Relaxed point defects in CaTiO3 (I4/mcm)

Each is one defect in a periodic cell, named by the atoms that it adds and removes. Nearby atoms may have rearranged, and its site needn't be the most stable one. Unless it was free, the lattice is the bulk crystal's, which may come from another functional.

One interstitial Ag atom (AgCa16O48Ti16, charge +1), loosely relaxed in r2SCAN:
81
Lattice="-10.7233 0 0 0 -10.7233 0 -5.3616 -5.3616 7.7777" pbc="T T T"
Ti -5.43 -5.312 0.009
Ti -10.723 -10.693 0.05
O -1.183 -9.279 0.341
O -1.241 -6.791 0.345
O -6.83 -6.534 0.332
O -6.933 -1.099 0.259
O -9.471 -6.855 0.359
O -6.514 -3.827 0.381
O -4.188 -1.51 0.4
O -1.492 -1.193 0.38
Ag -2.656 -5.288 0.482
Ca -5.419 -7.918 1.721
Ca -10.84 -2.621 1.741
Ca -2.794 -10.591 1.809
Ca -8.156 -5.256 1.805
O -10.314 -10.711 1.938
O -8.021 -8.434 1.945
O -4.912 -5.351 1.926
O -5.345 -10.287 1.988
Ca -10.718 -8.043 2.008
O -3.08 -7.998 2.042
O -10.737 -4.961 2.039
O -2.675 -3.131 1.982
O -8.47 -2.7 1.973
Ca -7.968 -10.786 2.062
Ca -5.228 -2.808 2.071
Ca -2.738 -5.343 2.896
O -11.807 -12.319 3.634
O -6.547 -12.214 3.573
O -3.8 -11.843 3.592
O -12.276 -9.604 3.598
O -6.426 -6.95 3.625
O -9.149 -6.48 3.613
O -6.927 -4.243 3.59
O -11.894 -6.865 3.735
Ti -5.369 -10.687 3.828
Ti -8.031 -8 3.785
Ti -8.078 -2.673 3.814
Ti -2.673 -13.326 3.867
Ti -10.762 -10.707 3.866
Ti -2.736 -8.079 3.887
Ti -10.69 -5.302 3.882
Ti -5.45 -5.347 3.97
O -9.206 -11.891 4.111
O -9.556 -9.191 4.115
O -4.224 -3.828 4.104
O -6.865 -9.55 4.156
O -4.158 -9.263 4.321
O -9.513 -3.863 4.316
O -3.86 -6.549 4.374
O -12.223 -4.19 4.361
Ca -8.103 -10.691 5.588
Ca -10.869 -13.27 5.709
Ca -13.492 -10.619 5.7
Ca -5.478 -7.899 5.703
Ca -8.16 -5.233 5.702
O -13.418 -12.962 5.847
O -11.133 -10.756 5.8
Ca -10.681 -8.075 5.83
O -7.984 -7.583 5.839
O -5.816 -5.339 5.839
O -7.636 -13.387 5.864
O -5.364 -11.128 5.873
O -12.996 -8.107 5.911
O -10.646 -5.758 5.918
Ca -5.286 -13.476 5.963
Ca -13.277 -5.484 6.064
O -9.366 -9.381 7.233
O -14.599 -14.881 7.426
O -11.835 -14.525 7.501
O -9.604 -12.298 7.463
O -6.422 -9.12 7.484
O -14.954 -6.921 7.496
O -9.111 -14.981 7.63
O -14.474 -9.659 7.616
Ti -13.417 -13.371 7.735
Ti -8.043 -13.41 7.692
Ti -5.324 -10.715 7.692
Ti -13.409 -8.039 7.748
Ti -8.061 -7.912 7.693
Ti -10.719 -5.349 7.753

One interstitial Ag atom (AgCa16O48Ti16, charge +3), loosely relaxed in r2SCAN:
81
Lattice="-10.7233 0 0 0 -10.7233 0 -5.3616 -5.3616 7.7777" pbc="T T T"
Ti -10.658 -10.719 0.032
Ti -8.029 -8.087 0.001
Ag -2.77 -5.26 0.03
Ti -2.741 -2.464 0.024
Ti -5.558 -5.286 0.056
O -6.972 -1.059 0.232
O -1.072 -9.161 0.3
O -9.591 -6.958 0.303
O -6.881 -6.531 0.338
O -1.495 -1.151 0.343
O -6.586 -3.816 0.435
O -4.213 -1.446 0.436
O -1.448 -6.584 0.502
Ca -5.413 -7.898 1.796
Ca -10.857 -2.62 1.797
O -10.338 -10.726 1.919
Ca -2.763 -10.58 1.857
O -8.026 -8.407 1.927
O -4.927 -5.362 1.921
Ca -8.177 -5.269 1.858
O -2.667 -3.102 1.936
O -8.499 -2.715 1.947
Ca -7.99 -10.757 2.022
O -5.314 -10.259 1.951
O -3.067 -8.085 2.023
O -10.668 -4.966 2.023
Ca -10.641 -8.115 2.097
Ca -5.223 -2.808 2.103
Ca -2.649 -5.386 2.641
O -11.85 -12.295 3.649
O -6.629 -12.125 3.561
O -3.821 -11.865 3.575
O -12.231 -9.587 3.631
O -9.17 -6.523 3.637
O -6.889 -4.209 3.57
O -11.88 -6.875 3.711
O -6.458 -6.903 3.651
Ti -8.08 -2.738 3.746
Ti -5.293 -10.674 3.752
Ti -13.388 -13.367 3.919
Ti -10.74 -10.739 3.908
Ti -2.709 -8.08 3.86
Ti -8.01 -8.014 3.871
Ti -10.678 -5.321 3.861
Ti -5.387 -5.36 3.951
O -9.289 -11.987 4.111
O -6.768 -9.467 4.117
O -9.497 -9.258 4.084
O -4.205 -3.83 4.069
O -4.128 -9.271 4.326
O -3.831 -6.536 4.263
O -12.22 -4.203 4.264
O -9.484 -3.902 4.321
Ca -7.791 -10.967 5.302
Ca -10.803 -13.262 5.695
Ca -13.482 -10.641 5.671
Ca -10.658 -8.084 5.74
Ca -5.496 -7.953 5.698
Ca -8.119 -5.271 5.668
O -13.423 -12.994 5.837
O -11.13 -10.74 5.848
O -5.766 -5.326 5.828
Ca -5.226 -13.529 5.945
O -7.599 -13.354 5.874
O -5.405 -11.157 5.876
O -12.99 -8.08 5.911
O -8.009 -7.618 5.861
O -10.679 -5.758 5.911
Ca -13.256 -5.501 5.941
O -14.518 -14.956 7.435
O -9.463 -9.293 7.393
O -11.788 -14.467 7.491
O -9.465 -12.127 7.547
O -15.007 -6.961 7.483
O -9.11 -14.951 7.575
O -14.528 -9.644 7.575
O -6.629 -9.287 7.555
Ti -7.963 -13.518 7.693
Ti -15.961 -10.793 7.695
Ti -13.414 -8.003 7.724
Ti -10.751 -5.344 7.728

One interstitial Ag atom (AgCa16O48Ti16, charge +2, atomic moments summing to 0.9 μB), loosely relaxed in r2SCAN:
81
Lattice="-10.7233 0 0 0 -10.7233 0 -5.3616 -5.3616 7.7777" pbc="T T T"
Ag -2.84 -5.189 0.09
O -1.108 -9.175 0.324
O -9.578 -6.921 0.328
O -6.904 -1.126 0.253
O -6.882 -6.548 0.4
O -1.482 -1.147 0.403
O -1.446 -6.583 0.542
O -6.671 -3.9 0.527
O -4.128 -1.358 0.526
Ca -2.765 -10.551 1.84
Ca -5.415 -7.886 1.755
Ca -8.201 -5.266 1.841
Ca -10.868 -2.613 1.76
Ca -7.989 -10.77 1.953
O -10.333 -10.724 1.965
O -5.343 -10.229 1.978
O -8.031 -8.425 1.963
Ca -10.671 -8.083 2.048
O -4.894 -5.378 1.995
O -2.652 -3.136 1.996
Ca -5.226 -2.803 2.032
O -8.525 -2.688 1.979
O -3.073 -8.067 2.061
O -10.686 -4.955 2.062
Ca -2.576 -5.455 2.629
O -6.643 -12.111 3.564
O -3.819 -11.854 3.59
O -6.9 -4.215 3.594
O -11.848 -12.303 3.689
O -12.23 -9.593 3.656
O -11.856 -6.896 3.743
O -6.448 -6.907 3.685
O -9.162 -6.525 3.653
Ti -10.715 -10.745 3.794
Ti -5.31 -10.669 3.761
Ti -8.008 -8.04 3.79
Ti -5.357 -5.357 3.84
Ti -8.086 -2.725 3.763
Ti -2.675 -2.673 3.841
Ti -2.715 -8.086 3.895
Ti -10.668 -5.316 3.895
O -9.473 -9.283 4.135
O -4.231 -3.799 4.112
O -9.301 -11.995 4.175
O -6.76 -9.456 4.18
O -4.129 -9.269 4.347
O -3.806 -6.518 4.304
O -12.235 -4.225 4.304
O -9.485 -3.902 4.348
Ca -7.813 -10.946 5.353
Ca -10.819 -13.266 5.7
Ca -13.508 -10.654 5.654
Ca -10.665 -8.085 5.684
Ca -5.487 -7.934 5.701
Ca -8.103 -5.246 5.658
Ca -5.238 -13.516 5.948
O -7.591 -13.332 5.894
O -13.423 -12.991 5.874
O -5.423 -11.162 5.893
O -11.166 -10.713 5.9
O -12.983 -8.105 5.933
O -8.037 -7.586 5.901
O -10.648 -5.77 5.932
O -5.764 -5.333 5.875
Ca -13.257 -5.498 5.996
O -14.534 -14.943 7.492
O -11.819 -14.503 7.505
O -9.573 -12.204 7.546
O -9.6 -9.151 7.512
O -6.548 -9.179 7.547
O -14.972 -6.934 7.509
O -9.114 -14.92 7.583
O -14.551 -9.642 7.581
Ti -13.404 -13.403 7.715
Ti -7.99 -13.448 7.705
Ti -16.027 -10.763 7.705
Ti -10.932 -10.659 7.734
Ti -13.409 -8.044 7.741
Ti -8.091 -7.822 7.732
Ti -5.352 -5.35 7.716
Ti -10.711 -5.346 7.742

One interstitial H atom (Ca8HO24Ti8, net moment 0.2 μB), relaxed in r2SCAN with the lattice free:
41
Lattice="5.3453 5.4629 -0.0003 -5.3539 0.0083 7.695 10.7249 -10.9594 -15.3897" pbc="T T T"
Ca 10.637 -8.472 -13.484
Ca 13.419 -5.726 -13.485
O 9.172 -9.827 -11.853
O 11.83 -3.929 -11.246
O 10.27 -5.618 -9.658
O 8.462 -8.326 -9.618
O 6.482 -9.391 -8.033
O 6.926 -6.642 -8.02
Ti 10.689 -5.44 -7.876
Ti 5.371 -5.529 -7.682
O 9.164 -4.354 -7.42
O 9.586 -1.617 -7.393
O 5.77 -5.424 -5.789
Ca 5.304 -3.122 -5.79
O 7.612 -2.655 -5.789
Ca 8.127 -0.276 -5.79
O 4.241 -7.08 -4.183
O 3.809 -4.338 -4.192
Ti 5.372 -5.528 -3.896
Ti 7.999 -2.738 -3.85
Ti 5.325 0.042 -3.702
O 6.897 -1.174 -3.515
O 6.464 1.55 -3.545
O 3.099 -2.846 -1.959
Ca 2.615 -5.225 -1.942
Ca 5.424 -2.527 -1.939
O 4.906 -0.14 -1.919
O 1.544 -1.164 -0.364
O 1.122 -3.912 -0.331
Ti 2.646 -2.731 -0.03
Ti 2.714 2.735 0.003
O 3.801 1.134 0.309
O 4.259 3.885 0.368
H -0.11 -0.728 1.904
O 0.444 0.071 1.907
O 2.238 2.816 1.906
O -1.087 -1.579 3.442
Ti -2.628 -2.726 3.81
O 1.554 4.308 4.138
Ca -2.749 0.255 5.755
Ca 0.061 2.954 5.752

One O vacancy (Ca16O47Ti16), relaxed in r2SCAN:
79
Lattice="-10.7233 0 0 0 -10.7233 0 5.3616 5.3616 7.7777" pbc="T T T"
Ti -10.707 -10.689 0
O -9.026 -9.682 0
O -3.674 -9.683 0
O -6.321 -8.997 0
O -0.928 -8.97 0
Ti -7.874 -8.136 0
Ti -2.646 -8.026 0
O -4.304 -6.991 0
O -7.081 -6.378 0
O -1.639 -6.345 0
Ti -5.388 -5.365 0
Ti -0.094 -5.193 0
O -9.058 -4.401 0
O -3.695 -4.301 0
O -6.379 -3.698 0
O -0.955 -3.64 0
Ti -8.046 -2.707 0
Ti -2.709 -2.647 0
O -9.672 -1.623 0
O -4.324 -1.643 0
O -6.982 -1.014 0
O -1.641 -0.993 0
Ti -5.327 -0.029 0
O -8.295 -7.923 1.868
O 0.12 -5.614 1.868
O -5.346 -5.358 1.927
O -8.038 -2.665 1.927
Ca -5.384 -2.704 1.936
O -2.603 -2.679 1.94
Ca -2.668 0.013 1.935
O -5.36 0.078 1.94
Ca -5.212 -8.051 1.985
O -2.69 -8.06 1.959
Ca -8.077 -5.396 1.995
Ca -2.756 -5.366 1.963
Ca -0.009 -2.532 1.985
Ca -8.047 -0.075 1.963
O -0.018 -0.009 1.959
Ca -0.072 -8.115 2.105
O -6.416 -7.023 3.786
O -4.328 -3.731 3.83
O 1.019 -3.735 3.786
O -6.412 -1.648 3.83
O -3.722 -1.041 3.78
O -1.05 -7.009 3.947
O -3.747 -6.428 3.889
Ti -5.376 -5.37 3.854
Ti 0.002 -5.376 3.897
O -7.008 -4.327 3.892
O -1.659 -4.34 3.889
Ti -8.05 -2.696 3.854
Ti -2.695 -2.679 3.88
O 1.615 -1.066 3.889
Ti -5.36 -0.015 3.88
Ti -0.015 -0.008 3.924
O -7.021 1.022 3.889
O -1.647 1.034 3.886
O 1.033 1.631 3.947
Ti -2.689 2.666 3.924
Ti 2.666 2.683 3.897
O 1.64 -6.403 3.998
O -1.054 -1.661 3.992
O -4.342 1.626 3.992
Ca -5.434 -2.753 5.673
O -5.379 -5.371 5.818
Ca -2.685 -5.437 5.815
O 0.001 -5.284 5.838
Ca 2.694 -5.348 5.843
Ca 0.149 -2.69 5.792
O 2.672 -2.698 5.818
Ca -2.715 -0.035 5.783
Ca 2.605 -0.005 5.815
Ca -0.023 2.658 5.841
O 2.759 2.682 5.838
Ca -5.371 2.83 5.792
O -2.934 -2.561 5.91
O -5.242 -0.253 5.91
O 0.016 0.004 5.851
O -2.677 2.696 5.851
